Relaxed point defects in MgTa2N4 (Cmcm)

Each is one defect in a periodic cell, named by the atoms that it adds and removes. Nearby atoms may have rearranged, and its site needn't be the most stable one. Unless it was free, the lattice is the bulk crystal's, which may come from another functional.

Ta in place of one N atom (Mg14N55Ta29, charge +3, atomic moments summing to 0.7 μB), loosely relaxed in r2SCAN:
98
Lattice="0 -9.8923 0 0 0 10.4178 -10.5587 -4.9461 0" pbc="T T T"
Ta -8.955 -6.417 0.699
Ta -1.593 -1.485 0.715
Ta -7.553 -11.262 0.819
Ta -4.544 -11.164 0.808
Ta -3.023 -6.305 0.839
Ta -6.014 -6.215 0.812
Ta -0.011 -6.126 0.775
N 0.001 -2.624 1.132
N -8.961 -12.596 1.24
N -6.012 -12.551 1.152
N -7.523 -7.595 1.224
N -4.541 -7.594 1.171
N -1.579 -7.637 1.243
N -3.037 -2.664 1.217
Ta -0.013 -8.953 1.255
N -1.344 -10.175 2.523
Mg -6.018 -8.775 2.505
N -9.224 -5.227 2.533
Mg -4.54 -3.824 2.522
N -10.557 -10.287 2.583
N -7.549 -10.31 2.579
N -4.512 -10.305 2.571
Mg -9.033 -8.777 2.609
Mg -3.008 -8.788 2.619
N -6.04 -5.36 2.574
N -3.003 -5.364 2.587
Mg -7.553 -3.848 2.586
Mg -1.524 -3.833 2.612
Mg 0 -8.847 3.675
N -6.042 -12.483 3.98
N -7.554 -7.538 3.977
N -4.512 -7.536 3.989
N -3.007 -2.596 3.978
N 0.001 -2.61 3.975
N -9.079 -12.475 4.1
N -1.48 -7.529 4.1
Ta -7.531 -11.192 4.321
Ta -4.553 -11.183 4.331
Ta -9.024 -6.262 4.316
Ta -6.011 -6.234 4.334
Ta -3.026 -6.243 4.337
Ta -1.539 -1.323 4.329
Ta -10.557 -11.085 4.356
N -3.005 -9.867 5.142
N -9.048 -9.892 5.222
N -6.029 -9.888 5.181
N -7.541 -4.923 5.15
N -4.52 -4.94 5.182
N -1.496 -4.946 5.228
N -10.554 -4.98 5.292
Ta -7.515 -8.553 5.985
Ta -4.523 -8.612 6.036
Ta -10.555 -8.516 5.998
Ta -6.039 -3.672 6.047
Ta -3.049 -3.601 5.995
Ta -9.022 -13.524 6.114
Ta -1.539 -8.581 6.109
N -9.038 -7.254 6.345
N -1.507 -2.307 6.336
N -7.529 -12.232 6.41
N -6.023 -7.28 6.369
N -3.018 -7.284 6.417
N -4.526 -2.332 6.371
N -10.553 -12.243 6.545
Mg -1.528 -5.939 7.417
Mg -9.01 -10.894 7.453
Mg -10.555 -6.094 7.673
Mg -6.04 -11.031 7.757
N -1.537 -9.597 7.777
N -10.554 -9.467 7.757
N -7.537 -9.458 7.759
N -4.546 -9.479 7.786
Mg -7.477 -6.127 7.832
Mg -4.509 -6.082 7.768
N -9.012 -4.65 7.784
N -6.012 -4.537 7.794
N -3.008 -4.52 7.76
Mg -3.075 -11.067 7.88
N -7.475 -12.193 9.18
N -9.05 -7.262 9.233
N -6.085 -7.296 9.197
N -3.079 -7.272 9.201
N -4.468 -2.346 9.19
N -1.497 -2.305 9.227
Ta -8.797 -13.6 9.45
Ta -1.745 -8.669 9.448
Ta -7.554 -8.691 9.532
Ta -10.552 -8.65 9.533
Ta -2.98 -3.749 9.535
Ta -4.63 -8.585 9.568
Ta -5.91 -3.625 9.583
N -10.549 -12.682 9.675
N -3.067 -9.961 10.343
N -9.057 -9.946 10.365
N -6.046 -9.902 10.409
N -7.498 -4.994 10.381
N -4.507 -4.953 10.399
N -1.493 -4.981 10.38

Ta in place of one N atom (Mg14N55Ta29, charge +5, atomic moments summing to 0.7 μB), loosely relaxed in r2SCAN:
98
Lattice="0 -9.8923 0 0 0 10.4178 -10.5587 -4.9461 0" pbc="T T T"
N -9.068 -9.891 0.036
N -6.06 -9.868 0.004
N -3.042 -9.867 0.024
N -4.494 -4.918 0.009
N -1.499 -4.927 0.038
N -7.515 -4.902 0.058
Ta -10.553 -11.274 0.892
Ta -4.558 -11.157 0.855
Ta -7.511 -11.125 0.895
Ta -5.995 -6.223 0.864
Ta -3.044 -6.186 0.902
Ta -8.93 -6.275 0.979
Ta -1.621 -1.339 0.972
N -9.014 -12.534 1.184
N -6.044 -12.471 1.195
N -7.512 -7.564 1.225
N -1.541 -7.583 1.169
N -10.556 -7.455 1.169
N -4.51 -7.526 1.2
N -3.042 -2.618 1.238
Mg -7.5 -3.8 2.542
N -7.56 -10.298 2.643
N -4.543 -10.294 2.622
N -1.529 -10.218 2.612
Mg -3.062 -8.742 2.595
N -6.016 -5.351 2.623
N -3.008 -5.359 2.645
N -0.002 -5.391 2.628
N -9.032 -5.273 2.619
Mg -4.518 -3.802 2.648
Mg -9.071 -8.822 2.701
Mg -6.046 -8.752 2.673
Mg -1.504 -3.882 2.714
Mg -0.001 -8.816 2.944
N -6.05 -12.495 4.036
N -7.531 -7.563 3.998
N -4.525 -7.549 4.04
N -3.041 -2.616 3.998
N -0.007 -2.605 3.964
N -9.059 -12.516 4.086
N -1.516 -7.569 4.079
Ta -9.014 -6.286 4.301
Ta -1.548 -1.334 4.293
Ta -7.52 -11.198 4.398
Ta -4.539 -11.186 4.38
Ta -3.044 -6.253 4.411
Ta -6.025 -6.234 4.385
Ta -0.01 -6.241 4.389
N -0.005 -9.819 5.07
N -9.07 -9.904 5.238
N -6.043 -9.894 5.234
N -1.5 -4.953 5.229
N -4.529 -4.949 5.237
N -3.023 -9.903 5.251
N -7.546 -4.959 5.261
Ta -9.027 -13.462 6.004
Ta -1.545 -8.531 6.033
Ta -7.539 -8.565 6.053
Ta -4.543 -8.61 6.062
Ta -6.028 -3.664 6.073
Ta -0.004 -3.744 6.063
Ta -3.032 -3.612 6.057
N -9.065 -7.287 6.333
N -1.501 -2.345 6.333
N -7.553 -12.234 6.444
N -6.039 -7.288 6.413
N -3.011 -7.287 6.439
N -4.527 -2.34 6.414
N -0.002 -7.29 6.464
Mg -0.012 -1.02 6.65
Mg -9.044 -10.993 7.735
Mg -1.514 -6.048 7.749
Mg -6.029 -11.005 7.79
Mg -3.007 -10.984 7.82
N -7.565 -9.455 7.824
N -4.526 -9.475 7.833
Mg -4.532 -6.061 7.797
Mg -7.541 -6.04 7.778
N -0.001 -4.551 7.847
N -6.036 -4.527 7.841
N -2.994 -4.506 7.826
N -1.344 -9.629 7.872
N -9.213 -4.686 7.894
Ta -10.531 -5.843 9.022
N -7.507 -12.183 9.193
N -6.056 -7.27 9.229
N -3.038 -7.249 9.179
N -4.494 -2.323 9.245
N -10.55 -12.272 9.314
N -9.091 -7.232 9.264
N -1.463 -2.264 9.274
Ta -7.514 -8.579 9.559
Ta -4.56 -8.61 9.584
Ta -5.972 -3.659 9.598
Ta -3.014 -3.641 9.567
Ta -8.905 -13.374 9.672
Ta -10.545 -8.77 9.673
Ta -1.638 -8.437 9.672

Ta in place of one N atom (Mg14N55Ta29, charge +7, atomic moments summing to 0.6 μB), loosely relaxed in r2SCAN:
98
Lattice="0 -9.8923 0 0 0 10.4178 -10.5587 -4.9461 0" pbc="T T T"
N -6.027 -9.865 0.028
N -3.028 -9.882 0.04
N -4.522 -4.916 0.033
N -10.555 -14.8 0.101
N -7.526 -4.925 0.057
Ta -7.482 -11.122 0.834
Ta -3.085 -6.188 0.836
Ta -0.007 -6.158 0.789
Ta -4.536 -11.203 0.873
Ta -9.064 -6.28 0.919
Ta -6.029 -6.253 0.872
Ta -1.503 -1.341 0.913
N -9.083 -12.463 1.185
N -6.043 -12.483 1.198
N -7.536 -7.56 1.188
N -4.517 -7.536 1.202
N -1.471 -7.523 1.193
N -3.024 -2.621 1.193
N -0.002 -2.627 1.198
Mg -3.063 -8.778 2.538
N -0.003 -5.256 2.522
Mg -7.495 -3.826 2.522
N -7.555 -10.287 2.596
N -4.522 -10.302 2.607
N -1.522 -10.319 2.638
Mg -9.007 -8.766 2.559
Mg -6.02 -8.791 2.558
Mg -0.004 -8.79 2.559
N -9.038 -5.37 2.643
N -6.036 -5.353 2.607
N -2.999 -5.351 2.599
Mg -4.534 -3.846 2.56
Mg -1.561 -3.82 2.56
N -9.11 -12.456 3.947
N -6.056 -12.499 3.995
N -7.537 -7.597 4.002
N -4.503 -7.553 3.991
N -1.449 -7.517 3.955
N -3.024 -2.655 4.006
N -0.002 -2.661 3.983
Ta -0.006 -6.063 4.221
Ta -4.546 -11.254 4.324
Ta -9.057 -6.387 4.346
Ta -6.018 -6.301 4.319
Ta -1.5 -1.44 4.34
Ta -7.491 -11.124 4.366
Ta -3.075 -6.186 4.371
N -9.08 -9.917 5.198
N -6.042 -9.915 5.225
N -3.066 -9.934 5.151
N -0.003 -9.86 5.231
N -7.495 -4.993 5.153
N -4.517 -4.963 5.217
N -1.472 -4.971 5.206
Ta -8.827 -13.575 5.52
Ta -1.732 -8.64 5.533
Ta -7.567 -8.584 6.091
Ta -4.603 -8.6 6.074
Ta -5.957 -3.654 6.08
Ta 0.001 -3.726 6.11
Ta -2.992 -3.635 6.09
N -7.587 -12.291 6.331
N -2.973 -7.344 6.335
N -9.064 -7.296 6.393
N -6.04 -7.282 6.393
N -1.488 -2.352 6.39
N -4.52 -2.334 6.394
Ta -10.551 -13.299 7.615
Mg -6.015 -10.99 7.779
N -4.511 -9.478 7.818
N -1.461 -9.471 7.839
N -7.494 -9.438 7.839
Mg -10.554 -6.224 7.754
Mg -7.557 -6.031 7.824
Mg -4.537 -6.049 7.784
N -9.089 -4.529 7.836
N -6.044 -4.536 7.82
N -3.062 -4.494 7.837
Mg -2.995 -10.973 7.853
N -10.555 -9.503 7.858
Mg -8.918 -10.828 8.272
Mg -1.635 -5.883 8.266
N -10.555 -12.155 9.16
N -9.052 -7.235 9.226
N -6.021 -7.239 9.219
N -4.531 -2.297 9.216
N -1.504 -2.292 9.229
N -7.543 -12.234 9.256
N -3.008 -7.29 9.263
Ta -4.583 -8.564 9.554
Ta -7.546 -8.499 9.587
Ta -5.986 -3.609 9.552
Ta -3.023 -3.565 9.586
Ta -0.003 -3.563 9.584
Ta -8.909 -13.554 9.929
Ta -1.653 -8.608 9.926
N -9.043 -9.889 10.359
N -1.505 -4.946 10.352

Ta in place of one Mg atom (Mg13N56Ta29, charge +3), loosely relaxed in r2SCAN:
98
Lattice="0 -9.8923 0 0 0 10.4178 -10.5587 -4.9461 0" pbc="T T T"
N -6.056 -9.9 0.014
N -3.019 -9.897 0.004
N -4.502 -4.955 0.012
N -7.539 -4.948 0.012
N -0.002 -9.844 0.094
Ta -7.532 -11.202 0.844
Ta -4.527 -11.202 0.847
Ta -10.554 -11.132 0.824
Ta -9.038 -6.28 0.797
Ta -6.024 -6.252 0.847
Ta -3.024 -6.257 0.844
Ta -1.516 -1.337 0.794
N -6.049 -12.506 1.195
N -4.513 -7.562 1.194
N -7.55 -7.545 1.212
N -3.011 -2.602 1.211
N -0.003 -2.593 1.206
N -9.117 -12.542 1.25
N -1.443 -7.596 1.252
N -7.562 -10.319 2.6
N -4.531 -10.307 2.6
N -1.439 -10.204 2.601
Mg -9.051 -8.769 2.605
Mg -6.054 -8.79 2.596
Mg -3.076 -8.771 2.605
Ta -0.014 -8.737 2.604
N -6.027 -5.362 2.601
N -2.998 -5.372 2.6
N -9.125 -5.259 2.6
N -0.001 -5.331 2.6
Mg -7.494 -3.827 2.599
Mg -4.513 -3.844 2.601
Mg -1.514 -3.824 2.594
N -9.12 -12.537 3.95
N -6.05 -12.502 4.008
N -4.514 -7.556 4.006
N -1.443 -7.592 3.951
N -7.551 -7.543 3.988
N -3.013 -2.599 3.987
N -0.002 -2.588 3.999
Ta -7.533 -11.199 4.363
Ta -4.524 -11.198 4.358
Ta -10.557 -11.123 4.381
Ta -9.031 -6.273 4.405
Ta -6.028 -6.254 4.359
Ta -3.024 -6.251 4.36
Ta -1.518 -1.338 4.409
N 0 -9.838 5.097
N -9.057 -9.901 5.207
N -6.056 -9.9 5.188
N -3.021 -9.896 5.195
N -4.502 -4.956 5.186
N -1.501 -4.956 5.207
N -7.54 -4.947 5.19
Ta -4.516 -8.598 6.046
Ta -6.043 -3.649 6.043
Ta -9.057 -13.528 6.062
Ta -10.555 -8.579 6.05
Ta -7.526 -8.596 6.05
Ta -1.508 -8.587 6.059
Ta -3.032 -3.654 6.052
N -7.555 -12.238 6.382
N -9.048 -7.268 6.376
N -6.028 -7.295 6.391
N -2.999 -7.294 6.377
N 0.001 -7.288 6.405
N -4.525 -2.352 6.389
N -1.505 -2.322 6.374
Mg -9.056 -11.001 7.816
Mg -6.031 -11.007 7.811
Mg -3.017 -11.009 7.81
N -7.546 -9.476 7.81
N -4.521 -9.483 7.81
N -1.488 -9.498 7.808
Mg -10.556 -6.09 7.816
Mg -7.535 -6.062 7.807
Mg -4.527 -6.063 7.812
Mg -1.493 -6.057 7.808
N -9.069 -4.551 7.809
N -6.038 -4.536 7.809
N -3.011 -4.535 7.81
N 0.001 -4.511 7.809
N -10.557 -12.231 9.216
N -7.557 -12.237 9.236
N -9.05 -7.265 9.245
N -6.028 -7.292 9.227
N -2.999 -7.291 9.242
N -4.526 -2.348 9.23
N -1.505 -2.32 9.245
Ta -9.056 -13.529 9.555
Ta -10.557 -8.581 9.562
Ta -7.524 -8.591 9.567
Ta -4.516 -8.595 9.572
Ta -1.505 -8.585 9.553
Ta -6.044 -3.647 9.569
Ta -3.032 -3.65 9.566
N -9.055 -9.903 10.41
N -1.5 -4.958 10.413
